Relaxed point defects in Sb3O4F7 (P21/m)

Each is one defect in a periodic cell, named by the atoms that it adds and removes. Nearby atoms may have rearranged, and its site needn't be the most stable one. Unless it was free, the lattice is the bulk crystal's, which may come from another functional.

One F vacancy (F83O48Sb36, charge +1), loosely relaxed in r2SCAN+rVV10:
167
Lattice="0 -11.7284 0 -13.4061 0 -0.0001 4.4015 0 -14.6257" pbc="T T T"
O -8.242 -8.795 -14.397
O -1.538 -8.794 -14.414
O -8.24 -4.886 -14.398
O -1.537 -4.885 -14.424
O -8.242 -0.976 -14.396
O -1.538 -0.975 -14.413
Sb -1.067 -10.749 -14.27
Sb -1.06 -6.838 -14.275
Sb -1.06 -2.931 -14.275
Sb -7.767 -10.75 -14.248
Sb -7.767 -6.84 -14.245
Sb -7.767 -2.931 -14.245
F -5.956 -10.744 -13.779
F -5.955 -6.834 -13.777
F -5.955 -2.927 -13.778
F 0.733 -10.752 -13.738
F 0.733 -6.84 -13.717
F 0.733 -2.934 -13.717
F -4.041 -8.783 -13.211
F -4.033 -4.883 -13.223
F -4.041 -0.982 -13.211
O 2.758 -8.796 -13.115
O 2.764 -4.886 -13.111
O 2.759 -0.976 -13.115
F -1.626 -10.746 -12.499
F -1.643 -6.83 -12.512
F -1.643 -2.934 -12.512
O -8.22 -10.751 -12.411
O -8.222 -6.838 -12.407
O -8.221 -2.936 -12.407
F 0.31 -8.788 -11.864
F 0.311 -4.884 -11.861
F 0.31 -0.98 -11.864
Sb 2.102 -8.792 -11.348
Sb 2.103 -4.886 -11.346
Sb 2.102 -0.979 -11.349
O 2.58 -10.75 -11.182
O 2.585 -6.839 -11.175
O 2.585 -2.933 -11.175
O -9.313 -8.796 -10.713
F -2.514 -8.757 -10.728
O -9.312 -4.886 -10.701
F -2.576 -4.886 -10.672
O -9.313 -0.977 -10.713
F -2.514 -1.017 -10.729
Sb -8.826 -10.751 -10.62
Sb -8.817 -6.84 -10.611
Sb -8.817 -2.932 -10.61
F -7.062 -10.751 -10.031
F -0.198 -10.75 -9.973
F -7.056 -6.849 -10.019
F -0.247 -6.834 -9.951
F -7.056 -2.925 -10.017
F -0.247 -2.937 -9.95
F -4.901 -8.706 -9.565
F -4.9 -1.064 -9.567
F 1.627 -8.791 -9.535
F -4.945 -4.886 -9.464
F 1.624 -4.885 -9.533
F 1.627 -0.981 -9.535
Sb -3.14 -8.789 -8.979
Sb -3.14 -0.982 -8.979
O -2.67 -10.75 -8.859
Sb -3.174 -4.886 -8.911
F -9.443 -10.751 -8.839
F -9.431 -6.853 -8.828
F -9.431 -2.921 -8.828
O -2.701 -6.845 -8.729
O -2.701 -2.927 -8.729
O -1.185 -8.795 -8.302
O -1.193 -4.886 -8.279
O -1.185 -0.976 -8.302
Sb -0.689 -10.75 -8.168
F -7.69 -8.819 -8.137
Sb -0.693 -6.837 -8.133
F -7.673 -4.887 -8.146
Sb -0.693 -2.934 -8.132
F -7.691 -0.956 -8.137
F -5.462 -10.751 -7.924
F 1.068 -10.751 -7.591
F 1.077 -6.842 -7.595
F 1.076 -2.931 -7.595
F -5.456 -6.896 -7.501
F -5.457 -2.876 -7.5
F -3.711 -8.931 -7.171
F -3.712 -0.841 -7.171
F -3.674 -4.887 -7.098
F -10.176 -8.786 -6.976
F -10.116 -4.887 -6.963
F -10.176 -0.986 -6.975
F -1.398 -10.75 -6.433
Sb -8.422 -8.757 -6.415
F -1.356 -6.851 -6.381
Sb -8.355 -4.887 -6.408
F -1.357 -2.918 -6.38
Sb -8.422 -1.017 -6.414
O -7.902 -10.751 -6.296
O -7.861 -6.85 -6.245
O -7.861 -2.924 -6.245
Sb -5.899 -10.751 -6.137
O -6.37 -8.864 -5.817
F 0.396 -8.8 -5.757
O -6.344 -4.887 -5.796
F 0.4 -4.885 -5.755
F 0.396 -0.97 -5.756
O -6.37 -0.909 -5.817
Sb -5.855 -6.846 -5.677
Sb -5.856 -2.929 -5.676
F -4.078 -6.878 -5.161
F -4.079 -2.9 -5.157
F -10.64 -10.751 -5.059
F -10.635 -6.85 -5.055
F -10.633 -2.923 -5.054
F -4.487 -10.749 -4.942
F -8.806 -8.823 -4.593
F -8.794 -4.888 -4.593
F -8.806 -0.949 -4.591
F -1.993 -8.826 -4.534
F -1.993 -4.884 -4.532
F -1.994 -0.949 -4.532
Sb -0.217 -8.795 -3.981
Sb -0.218 -4.886 -3.981
Sb -0.217 -0.977 -3.981
O 0.283 -10.75 -3.884
F -6.434 -6.919 -3.915
O 0.283 -6.841 -3.885
F -6.436 -2.853 -3.914
O 0.284 -2.931 -3.885
O -11.61 -8.796 -3.427
O -11.608 -4.886 -3.429
O -11.609 -0.976 -3.427
Sb -11.143 -10.75 -3.245
Sb -11.138 -6.841 -3.242
Sb -11.138 -2.931 -3.242
F -9.342 -10.751 -2.747
F -9.338 -6.848 -2.745
F -9.338 -2.928 -2.745
F -7.361 -8.835 -2.15
O -0.767 -8.793 -2.171
F -7.363 -4.889 -2.16
O -0.764 -4.885 -2.169
O -0.767 -0.978 -2.171
F -7.36 -0.939 -2.149
O -11.781 -10.75 -1.476
O -11.783 -6.841 -1.475
O -11.783 -2.93 -1.475
F -4.985 -10.753 -1.447
F -4.945 -6.846 -1.439
F -4.946 -2.931 -1.439
F -9.73 -8.792 -0.927
F -9.733 -4.885 -0.929
F -9.73 -0.976 -0.927
F -3.053 -8.8 -0.841
F -3.052 -4.891 -0.837
F -3.052 -0.983 -0.841
Sb -7.936 -8.794 -0.376
Sb -7.934 -4.885 -0.39
Sb -7.936 -0.976 -0.376
Sb -1.248 -8.794 -0.34
O -7.456 -6.842 -0.261
Sb -1.247 -4.886 -0.338
O -7.456 -2.928 -0.262
Sb -1.248 -0.977 -0.34
O -7.467 -10.749 -0.226
O -0.775 -10.75 -0.187
O -0.774 -6.84 -0.184
O -0.774 -2.931 -0.183

One F vacancy (F83O48Sb36, charge -1), loosely relaxed in r2SCAN+rVV10:
167
Lattice="0 -11.7284 0 -13.4061 0 -0.0001 4.4015 0 -14.6257" pbc="T T T"
O -8.241 -8.795 -14.416
O -1.538 -8.794 -14.409
O -8.238 -4.885 -14.42
O -1.54 -4.886 -14.416
O -8.241 -0.976 -14.417
O -1.538 -0.978 -14.409
Sb -7.767 -10.749 -14.274
Sb -1.062 -10.75 -14.277
Sb -7.767 -6.841 -14.273
Sb -1.065 -6.839 -14.279
Sb -7.767 -2.93 -14.273
Sb -1.064 -2.932 -14.279
F -5.965 -10.745 -13.761
F 0.733 -10.752 -13.723
F -5.968 -6.841 -13.744
F 0.732 -6.84 -13.737
F -5.969 -2.919 -13.743
F 0.733 -2.936 -13.737
F -4.033 -8.799 -13.217
O 2.733 -8.794 -13.156
F -4.028 -4.882 -13.191
O 2.731 -4.886 -13.16
F -4.032 -0.968 -13.217
O 2.733 -0.98 -13.156
F -1.635 -10.746 -12.507
O -8.288 -6.838 -12.455
F -1.627 -6.827 -12.508
O -8.289 -2.936 -12.456
F -1.626 -2.938 -12.508
O -8.266 -10.752 -12.449
F 0.323 -8.787 -11.881
F 0.323 -4.884 -11.886
F 0.324 -0.981 -11.882
Sb 2.121 -8.796 -11.373
Sb 2.119 -4.886 -11.376
Sb 2.121 -0.977 -11.373
O 2.591 -10.751 -11.213
O 2.586 -6.841 -11.214
O 2.587 -2.932 -11.214
O -9.297 -8.797 -10.76
O -9.302 -4.887 -10.757
O -9.297 -0.977 -10.759
F -2.545 -8.708 -10.733
F -2.626 -4.885 -10.651
F -2.547 -1.062 -10.734
Sb -8.8 -10.751 -10.628
Sb -8.805 -6.842 -10.629
Sb -8.804 -2.932 -10.629
F -7.019 -10.749 -10.1
F -7.022 -6.844 -10.111
F -7.022 -2.933 -10.112
F -0.17 -10.75 -10.005
F -0.247 -6.834 -9.996
F -0.247 -2.937 -9.996
F 1.641 -8.79 -9.562
F 1.632 -4.886 -9.566
F 1.641 -0.983 -9.562
F -4.906 -8.878 -9.535
F -4.907 -0.887 -9.53
F -4.961 -4.889 -9.435
Sb -3.138 -8.794 -8.969
Sb -3.139 -0.978 -8.969
F -9.449 -10.751 -8.878
O -2.629 -10.75 -8.9
F -9.468 -6.85 -8.884
Sb -3.195 -4.887 -8.874
F -9.467 -2.926 -8.884
O -2.694 -6.846 -8.741
O -2.695 -2.926 -8.741
O -1.158 -8.793 -8.337
F -7.756 -4.89 -8.272
O -1.174 -4.886 -8.324
O -1.158 -0.979 -8.339
Sb -0.666 -10.75 -8.197
F -7.642 -8.772 -8.196
Sb -0.68 -6.835 -8.172
Sb -0.68 -2.938 -8.172
F -7.645 -1.002 -8.199
F 1.09 -10.751 -7.624
F 1.093 -6.84 -7.648
F 1.092 -2.933 -7.648
F -5.36 -6.837 -7.504
F -5.36 -2.94 -7.507
F -3.656 -8.964 -7.17
F -3.654 -0.809 -7.17
F -10.035 -8.773 -6.991
F -10.151 -4.888 -7.025
F -3.569 -4.887 -7.047
F -10.035 -1 -6.993
F -1.37 -10.75 -6.457
Sb -8.373 -4.888 -6.487
Sb -8.265 -8.863 -6.406
F -1.318 -6.842 -6.413
F -1.319 -2.927 -6.413
Sb -8.264 -0.911 -6.408
O -7.862 -10.751 -6.34
O -7.9 -6.825 -6.315
O -7.9 -2.951 -6.319
O -6.365 -4.887 -5.929
F 0.431 -8.807 -5.775
O -6.344 -8.718 -5.76
F 0.438 -4.885 -5.773
O -6.346 -1.058 -5.765
F 0.429 -0.964 -5.775
Sb -5.913 -6.823 -5.688
Sb -5.913 -2.951 -5.691
Sb -5.384 -10.75 -5.546
F -10.682 -10.751 -5.087
F -10.686 -6.836 -5.087
F -4.126 -6.821 -5.139
F -4.127 -2.951 -5.142
F -10.688 -2.937 -5.088
F -8.854 -4.887 -4.663
F -8.849 -8.775 -4.608
F -1.961 -8.691 -4.565
F -1.96 -4.885 -4.554
F -1.962 -1.074 -4.566
F -8.85 -1 -4.611
F -3.835 -10.738 -4.382
F -6.411 -10.755 -3.952
Sb -0.197 -8.791 -4.004
Sb -0.188 -4.886 -4.003
Sb -0.197 -0.98 -4.005
O 0.281 -10.75 -3.891
O 0.296 -6.839 -3.88
F -6.457 -6.669 -3.901
F -6.455 -3.105 -3.903
O 0.295 -2.932 -3.881
O -11.603 -8.796 -3.423
O -11.596 -4.885 -3.418
O -11.604 -0.975 -3.424
Sb -11.114 -10.75 -3.274
Sb -11.111 -6.841 -3.27
Sb -11.111 -2.929 -3.271
F -9.33 -10.753 -2.734
F -9.325 -6.827 -2.736
F -9.325 -2.947 -2.737
F -7.367 -8.788 -2.151
O -0.748 -8.807 -2.191
O -0.74 -4.884 -2.19
F -7.366 -0.991 -2.152
O -0.748 -0.963 -2.191
F -7.404 -4.889 -2.133
O -11.754 -10.749 -1.492
O -11.74 -6.846 -1.486
O -11.739 -2.924 -1.486
F -4.951 -10.753 -1.436
F -4.962 -6.844 -1.443
F -4.962 -2.935 -1.443
F -9.74 -8.791 -0.905
F -3.051 -8.799 -0.873
F -9.755 -4.884 -0.871
F -3.047 -4.892 -0.883
F -9.74 -0.979 -0.905
F -3.052 -0.984 -0.873
Sb -7.936 -8.796 -0.388
Sb -1.247 -8.796 -0.372
Sb -7.947 -4.886 -0.364
Sb -1.244 -4.886 -0.373
Sb -7.935 -0.976 -0.389
Sb -1.247 -0.975 -0.372
O -7.46 -10.75 -0.243
O -0.774 -10.75 -0.216
O -7.467 -6.84 -0.229
O -0.771 -6.841 -0.229
O -7.466 -2.931 -0.229
O -0.771 -2.93 -0.229

One O vacancy (F84O47Sb36, charge +2), loosely relaxed in r2SCAN+rVV10:
167
Lattice="0 -11.7284 0 -13.4061 0 -0.0001 4.4015 0 -14.6257" pbc="T T T"
Sb -7.744 -10.752 -14.616
O -8.136 -4.887 -14.55
O -1.447 -8.792 -14.394
O -1.474 -4.887 -14.383
O -1.448 -0.981 -14.393
Sb -0.972 -10.751 -14.265
O -8.212 -8.851 -14.256
O -8.211 -0.923 -14.257
Sb -7.679 -6.848 -14.243
Sb -0.985 -6.835 -14.249
Sb -7.678 -2.926 -14.244
Sb -0.986 -2.939 -14.248
F 0.853 -10.754 -13.789
F 0.818 -6.939 -13.714
F -5.9 -6.827 -13.674
F -5.901 -2.941 -13.667
F 0.815 -2.838 -13.709
F -6.534 -10.751 -13.221
F -3.984 -4.885 -13.165
F -3.913 -8.795 -13.104
O 2.73 -8.796 -13.105
O 2.959 -4.884 -13.058
F -3.913 -0.97 -13.104
O 2.732 -0.988 -13.105
F -1.471 -10.748 -12.478
F -1.526 -6.832 -12.475
O -8.282 -2.997 -12.451
F -1.53 -2.937 -12.474
O -8.271 -6.776 -12.446
F 0.435 -4.891 -11.944
F 0.343 -8.843 -11.803
F 0.343 -0.926 -11.802
Sb 2.134 -8.795 -11.316
Sb 2.192 -4.888 -11.325
Sb 2.135 -0.98 -11.315
O 2.664 -6.857 -11.16
O 2.661 -2.919 -11.153
O 2.641 -10.752 -11.082
F -2.516 -4.892 -10.759
O -9.259 -8.881 -10.704
F -2.487 -8.803 -10.74
O -9.241 -4.888 -10.652
F -2.49 -0.975 -10.739
O -9.259 -0.895 -10.702
Sb -8.746 -6.863 -10.615
Sb -8.746 -2.913 -10.616
F -7.258 -10.753 -10.516
F -6.975 -7.012 -10.087
F -6.972 -2.779 -10.093
Sb -9.019 -10.751 -9.956
F -0.183 -6.865 -9.951
F -0.183 -2.911 -9.952
F -0.145 -10.748 -9.868
F -4.907 -8.852 -9.631
F -4.915 -4.892 -9.624
F -4.909 -0.925 -9.624
F 1.721 -8.776 -9.489
F 1.659 -4.89 -9.537
F 1.719 -0.993 -9.489
Sb -3.158 -8.797 -9.007
Sb -3.16 -4.888 -9.015
Sb -3.159 -0.978 -9.005
O -2.688 -10.752 -8.816
F -9.356 -6.924 -8.842
O -2.691 -6.844 -8.834
F -9.349 -2.851 -8.841
O -2.691 -2.931 -8.835
F -10.044 -10.75 -8.425
F -7.995 -9.238 -8.362
F -7.7 -4.891 -8.381
F -7.995 -0.537 -8.362
O -1.203 -8.794 -8.289
O -1.19 -4.887 -8.345
O -1.202 -0.98 -8.289
Sb -0.717 -6.84 -8.152
Sb -0.717 -2.935 -8.153
Sb -0.749 -10.75 -8.091
F -5.596 -10.753 -7.654
F -5.458 -6.874 -7.69
F -5.458 -2.908 -7.687
F 1.04 -6.824 -7.566
F 1.041 -2.954 -7.569
F 0.987 -10.744 -7.446
F -3.71 -8.811 -7.213
F -10.149 -4.886 -7.154
F -3.692 -4.887 -7.215
F -3.709 -0.965 -7.211
F -10.192 -8.61 -6.991
F -10.192 -1.161 -6.993
Sb -8.38 -4.887 -6.628
Sb -8.426 -8.799 -6.487
O -7.89 -6.866 -6.521
O -7.89 -2.908 -6.521
Sb -8.425 -0.975 -6.487
F -1.464 -10.746 -6.356
F -1.41 -6.793 -6.412
F -1.409 -2.981 -6.413
O -7.988 -10.752 -6.226
O -6.432 -8.805 -6.02
O -6.387 -4.888 -6.037
O -6.432 -0.97 -6.019
Sb -5.898 -6.838 -5.871
Sb -5.898 -2.938 -5.869
Sb -5.92 -10.751 -5.807
F 0.244 -8.714 -5.734
F 0.244 -1.058 -5.736
F 0.489 -4.885 -5.634
F -10.644 -10.747 -5.354
F -4.13 -10.749 -5.337
F -4.139 -6.863 -5.296
F -4.141 -2.908 -5.291
F -10.749 -6.671 -5.054
F -10.755 -3.106 -5.056
F -8.778 -4.887 -4.802
F -8.862 -8.681 -4.672
F -8.864 -1.094 -4.674
F -1.974 -4.891 -4.581
F -2.03 -8.751 -4.236
F -2.03 -0.997 -4.242
F -6.52 -6.847 -4.117
F -6.522 -2.928 -4.115
F -6.414 -10.747 -4.014
O 0.352 -10.75 -3.977
Sb -0.201 -8.795 -3.919
Sb -0.244 -4.887 -3.915
Sb -0.202 -0.975 -3.92
O 0.254 -6.847 -3.719
O 0.25 -2.925 -3.715
O -11.548 -8.796 -3.569
O -11.549 -0.976 -3.571
Sb -11.044 -10.751 -3.527
Sb -11.117 -6.833 -3.229
O -11.677 -4.886 -3.173
Sb -11.118 -2.94 -3.231
F -9.242 -10.756 -3.087
F -9.312 -6.805 -2.772
F -9.311 -2.967 -2.781
O -0.996 -4.892 -2.175
F -7.408 -8.794 -2.086
F -7.347 -4.89 -2.107
F -7.407 -0.982 -2.087
O -0.44 -9.065 -2.031
O -0.441 -0.706 -2.032
O -11.326 -10.752 -1.62
F -4.901 -10.757 -1.438
O -11.615 -7.141 -1.424
F -4.898 -6.83 -1.418
F -4.9 -2.947 -1.417
O -11.606 -2.632 -1.423
F -2.947 -8.773 -0.987
F -2.947 -1.022 -0.988
F -9.698 -4.882 -0.852
F -9.678 -8.963 -0.699
F -9.678 -0.811 -0.7
F -3.063 -4.884 -0.622
Sb -7.852 -8.798 -0.282
Sb -1.213 -8.773 -0.306
Sb -7.883 -4.886 -0.329
Sb -1.214 -4.886 -0.305
Sb -7.853 -0.974 -0.283
Sb -1.213 -1.003 -0.306
O -7.37 -10.75 -0.164
O -0.686 -6.851 -0.229
O -7.4 -6.84 -0.183
O -7.401 -2.932 -0.183
O -0.682 -2.924 -0.238
O -0.739 -10.752 -0.041

One O vacancy (F84O47Sb36, charge +1, atomic moments summing to 0.9 μB), loosely relaxed in r2SCAN+rVV10:
167
Lattice="0 -11.7284 0 -13.4061 0 -0.0001 4.4015 0 -14.6257" pbc="T T T"
Sb -7.731 -10.752 -14.585
O -8.148 -4.888 -14.523
O -1.454 -8.792 -14.414
O -1.487 -4.887 -14.391
O -1.455 -0.983 -14.414
Sb -0.979 -10.752 -14.283
O -8.214 -8.846 -14.257
Sb -0.997 -6.835 -14.26
Sb -0.998 -2.94 -14.259
O -8.213 -0.929 -14.258
Sb -7.685 -6.846 -14.234
Sb -7.684 -2.929 -14.235
F 0.835 -10.755 -13.788
F 0.801 -6.921 -13.718
F -5.896 -6.833 -13.671
F -5.897 -2.939 -13.669
F 0.799 -2.856 -13.714
F -6.454 -10.751 -13.235
F -3.987 -4.886 -13.175
F -3.925 -8.811 -13.148
O 2.709 -8.808 -13.109
O 2.885 -4.887 -13.07
F -3.926 -0.961 -13.148
O 2.709 -0.972 -13.108
F -1.514 -10.75 -12.506
F -1.558 -6.839 -12.49
F -1.559 -2.93 -12.49
O -8.289 -6.791 -12.438
O -8.296 -2.982 -12.442
F 0.384 -4.89 -11.914
F 0.313 -8.834 -11.81
F 0.312 -0.936 -11.806
Sb 2.109 -8.79 -11.315
Sb 2.156 -4.888 -11.319
Sb 2.109 -0.985 -11.314
O 2.614 -10.751 -11.084
O 2.624 -6.849 -11.15
O 2.622 -2.927 -11.147
F -2.526 -4.891 -10.763
O -9.284 -8.851 -10.698
F -2.515 -8.807 -10.739
O -9.266 -4.888 -10.656
F -2.518 -0.97 -10.737
O -9.283 -0.924 -10.698
Sb -8.767 -6.856 -10.602
Sb -8.767 -2.92 -10.604
F -7.211 -10.752 -10.542
F -6.989 -6.975 -10.072
F -6.986 -2.815 -10.079
Sb -9.007 -10.751 -9.998
F -0.192 -6.863 -9.968
F -0.192 -2.911 -9.969
F -0.17 -10.748 -9.897
F -4.917 -8.841 -9.602
F -4.917 -4.892 -9.609
F -4.919 -0.935 -9.595
F 1.683 -8.788 -9.484
F 1.631 -4.889 -9.521
F 1.684 -0.981 -9.483
Sb -3.162 -8.796 -8.995
Sb -3.158 -4.887 -9.013
Sb -3.163 -0.977 -8.993
O -2.69 -10.751 -8.811
F -9.371 -6.898 -8.821
O -2.689 -6.843 -8.839
F -9.367 -2.876 -8.821
O -2.689 -2.931 -8.838
F -9.934 -10.749 -8.374
F -7.689 -4.89 -8.354
O -1.184 -4.887 -8.358
F -7.918 -9.138 -8.315
O -1.198 -8.793 -8.302
O -1.198 -0.979 -8.302
F -7.916 -0.638 -8.316
Sb -0.71 -6.839 -8.165
Sb -0.709 -2.934 -8.166
Sb -0.736 -10.749 -8.109
F -5.443 -6.873 -7.656
F -5.442 -2.905 -7.654
F -5.565 -10.751 -7.619
F 1.046 -6.826 -7.579
F 1.047 -2.949 -7.582
F 1.004 -10.743 -7.48
F -3.687 -8.804 -7.194
F -3.672 -4.887 -7.208
F -3.686 -0.968 -7.191
F -10.137 -4.886 -7.118
F -10.179 -8.602 -6.969
F -10.179 -1.169 -6.97
Sb -8.363 -4.887 -6.601
Sb -8.408 -8.794 -6.475
O -7.871 -6.858 -6.479
O -7.87 -2.916 -6.479
Sb -8.407 -0.98 -6.476
F -1.447 -10.746 -6.372
F -1.406 -6.79 -6.428
F -1.405 -2.983 -6.428
O -7.961 -10.751 -6.22
O -6.409 -8.8 -5.972
O -6.364 -4.887 -6.007
O -6.409 -0.973 -5.971
Sb -5.911 -10.75 -5.774
Sb -5.885 -6.838 -5.835
Sb -5.884 -2.936 -5.834
F 0.252 -1.055 -5.75
F 0.251 -8.715 -5.749
F 0.488 -4.885 -5.652
F -10.623 -10.747 -5.344
F -4.119 -10.748 -5.3
F -4.12 -6.853 -5.272
F -4.12 -2.917 -5.269
F -10.727 -6.674 -5.053
F -10.73 -3.103 -5.054
F -8.757 -4.886 -4.774
F -8.843 -8.687 -4.658
F -8.844 -1.086 -4.659
F -1.969 -4.892 -4.586
F -2.026 -8.753 -4.273
F -2.026 -1.003 -4.278
F -6.488 -6.835 -4.073
F -6.488 -2.938 -4.073
F -6.403 -10.746 -3.98
O 0.354 -10.75 -3.986
Sb -0.199 -8.796 -3.931
Sb -0.233 -4.887 -3.925
Sb -0.199 -0.975 -3.932
O 0.263 -6.846 -3.743
O 0.261 -2.926 -3.742
O -11.543 -8.796 -3.571
O -11.544 -0.977 -3.572
Sb -11.038 -10.751 -3.516
Sb -11.111 -6.835 -3.229
O -11.663 -4.886 -3.195
Sb -11.112 -2.938 -3.231
F -9.234 -10.755 -3.062
F -9.302 -6.811 -2.77
F -9.302 -2.959 -2.776
O -0.954 -4.89 -2.176
F -7.377 -8.781 -2.119
F -7.35 -4.889 -2.118
F -7.377 -0.998 -2.12
O -0.46 -9.035 -2.049
O -0.462 -0.737 -2.05
O -11.376 -10.75 -1.628
F -4.894 -10.757 -1.454
O -11.613 -7.114 -1.423
F -4.913 -6.826 -1.43
F -4.915 -2.953 -1.43
O -11.609 -2.66 -1.423
F -2.968 -8.764 -0.993
F -2.966 -1.035 -0.996
F -9.706 -4.885 -0.863
F -9.672 -8.962 -0.766
F -9.672 -0.812 -0.768
F -3.072 -4.887 -0.677
Sb -7.855 -8.799 -0.324
Sb -1.226 -8.774 -0.312
Sb -7.895 -4.887 -0.342
Sb -1.226 -4.887 -0.308
Sb -7.855 -0.976 -0.325
Sb -1.226 -1.003 -0.312
O -7.371 -10.752 -0.214
O -7.41 -6.841 -0.201
O -0.702 -6.849 -0.227
O -7.411 -2.934 -0.201
O -0.7 -2.927 -0.231
O -0.744 -10.752 -0.066

One Sb vacancy (F84O48Sb35, charge -5), relaxed in r2SCAN+rVV10:
167
Lattice="0 -11.7284 0 -13.4061 0 -0.0001 4.4015 0 -14.6257" pbc="T T T"
O -8.262 -8.723 -14.5
Sb -7.669 -10.734 -14.387
O -1.52 -4.958 -14.395
O -8.285 -1 -14.426
O -1.546 -8.88 -14.334
Sb -1.136 -6.97 -14.254
Sb -7.818 -6.792 -14.316
O -8.381 -4.857 -14.252
Sb -7.82 -2.928 -14.323
O -1.502 -1.058 -14.328
Sb -1.057 -10.781 -14.167
Sb -1.075 -3.005 -14.25
F -6.017 -3.037 -13.786
F 0.649 -6.89 -13.659
F 0.709 -2.985 -13.668
F 0.737 -10.796 -13.603
F -6.135 -6.434 -13.557
F -5.96 -10.742 -13.53
F -4.04 -8.925 -13.306
F -3.985 -4.894 -13.196
O 2.517 -4.919 -13.194
O 2.722 -8.816 -13.144
F -3.995 -1.104 -13.12
O 2.734 -0.905 -13.144
O -8.411 -10.676 -12.586
O -8.377 -7.056 -12.498
F -1.686 -6.863 -12.47
F -1.654 -3.032 -12.475
F -1.564 -10.852 -12.371
O -8.188 -2.793 -12.446
F 0.296 -8.817 -11.818
F 0.311 -1.062 -11.818
F 0.27 -4.898 -11.719
Sb 2.113 -8.788 -11.377
Sb 2.107 -4.884 -11.382
Sb 2.126 -0.974 -11.383
O 2.571 -10.746 -11.157
O 2.567 -6.836 -11.179
O 2.598 -2.928 -11.229
O -9.263 -4.878 -10.909
Sb -8.79 -10.741 -10.74
O -9.322 -8.792 -10.682
F -2.569 -8.832 -10.723
Sb -8.793 -6.836 -10.699
F -2.552 -4.912 -10.728
Sb -8.787 -2.931 -10.683
O -9.289 -0.972 -10.75
F -2.536 -1.014 -10.711
F -6.985 -10.756 -10.26
F -7.003 -6.865 -10.169
F -7.022 -3.03 -10.085
F -0.194 -10.781 -9.964
F -0.181 -6.844 -9.976
F -0.164 -2.949 -9.951
F 1.634 -8.78 -9.555
F 1.672 -0.997 -9.556
F -4.895 -8.821 -9.481
F -4.886 -4.921 -9.509
F 1.755 -4.858 -9.534
F -4.88 -1.035 -9.499
Sb -3.114 -4.904 -8.953
F -9.311 -10.796 -8.931
Sb -3.117 -8.818 -8.941
F -9.359 -6.654 -8.94
F -9.417 -2.996 -8.92
Sb -3.109 -0.998 -8.938
O -2.645 -10.774 -8.816
O -2.643 -6.861 -8.836
O -2.635 -2.954 -8.827
O -1.126 -8.811 -8.36
O -1.127 -4.9 -8.359
O -1.124 -0.993 -8.34
Sb -0.653 -6.855 -8.162
F -7.594 -1.058 -8.206
Sb -0.642 -10.767 -8.14
F -7.78 -8.878 -8.1
F -7.623 -4.894 -8.147
Sb -0.643 -2.949 -8.14
F 1.136 -10.737 -7.655
F 1.109 -6.809 -7.623
F 1.12 -2.891 -7.594
F -5.256 -10.825 -7.528
F -5.406 -6.866 -7.513
F -5.361 -3.015 -7.497
F -3.551 -8.802 -7.123
F -10.074 -7.989 -7.118
F -3.547 -4.924 -7.136
F -9.993 -1.131 -7.075
F -3.544 -1.054 -7.12
F -10.054 -4.893 -7
F -1.417 -10.731 -6.451
F -1.39 -6.852 -6.457
Sb -8.65 -8.968 -6.427
Sb -8.306 -4.976 -6.395
F -1.395 -2.926 -6.442
Sb -8.256 -1.001 -6.439
O -7.675 -10.819 -6.337
F -10.002 -10.299 -6.333
O -7.844 -6.914 -6.255
O -7.819 -2.973 -6.259
F 0.271 -4.867 -5.888
O -6.271 -8.868 -5.814
F 0.451 -8.905 -5.766
O -6.313 -4.945 -5.8
O -6.246 -1.043 -5.838
F 0.4 -0.81 -5.796
Sb -5.78 -10.761 -5.708
Sb -5.905 -6.958 -5.688
Sb -5.848 -2.999 -5.673
F -3.994 -10.819 -5.181
F -4.114 -6.871 -5.18
F -10.63 -6.742 -5.088
F -4.069 -3.03 -5.137
F -10.593 -2.938 -5.126
F -8.779 -0.885 -4.652
F -8.703 -8.803 -4.569
F -1.863 -8.585 -4.606
F -8.76 -4.873 -4.588
F -2.047 -4.88 -4.552
F -1.881 -1.153 -4.582
O 0.22 -6.757 -3.981
Sb -0.246 -4.848 -4.047
O 0.227 -2.938 -4.025
Sb -0.129 -0.853 -3.951
F -6.306 -10.869 -3.915
Sb -0.122 -8.856 -3.937
F -6.403 -6.863 -3.89
F -6.398 -2.971 -3.888
O -0.339 -10.721 -3.741
O -11.634 -4.839 -3.549
O -11.659 -8.694 -3.375
O -11.654 -0.993 -3.438
Sb -11.228 -6.822 -3.301
Sb -11.221 -2.861 -3.337
F -9.415 -6.755 -2.798
F -9.428 -2.918 -2.765
O -0.907 -8.472 -2.206
O -0.786 -4.792 -2.199
O -0.862 -1.259 -2.195
F -7.159 -8.688 -2.09
F -7.301 -4.905 -2.137
F -7.36 -0.982 -2.08
F -9.136 -10.221 -1.553
O -11.719 -10.755 -1.531
O -11.832 -6.496 -1.5
O -11.818 -3.105 -1.516
F -4.953 -6.915 -1.401
F -4.943 -2.992 -1.412
F -4.934 -10.84 -1.333
F -9.682 -4.893 -0.924
F -3.113 -4.921 -0.917
F -3.108 -8.857 -0.769
F -9.717 -1.071 -0.782
F -3.105 -1.001 -0.767
F -9.822 -8.063 -0.655
Sb -8.156 -8.959 -0.536
Sb -1.26 -8.789 -0.395
Sb -7.907 -4.974 -0.377
Sb -1.308 -4.865 -0.393
Sb -1.258 -0.941 -0.396
O -0.859 -10.729 -0.318
Sb -7.914 -1.018 -0.303
O -7.474 -6.914 -0.218
O -0.861 -6.797 -0.164
O -7.444 -2.989 -0.234
O -7.379 -10.849 -0.065
O -0.871 -2.93 -0.109
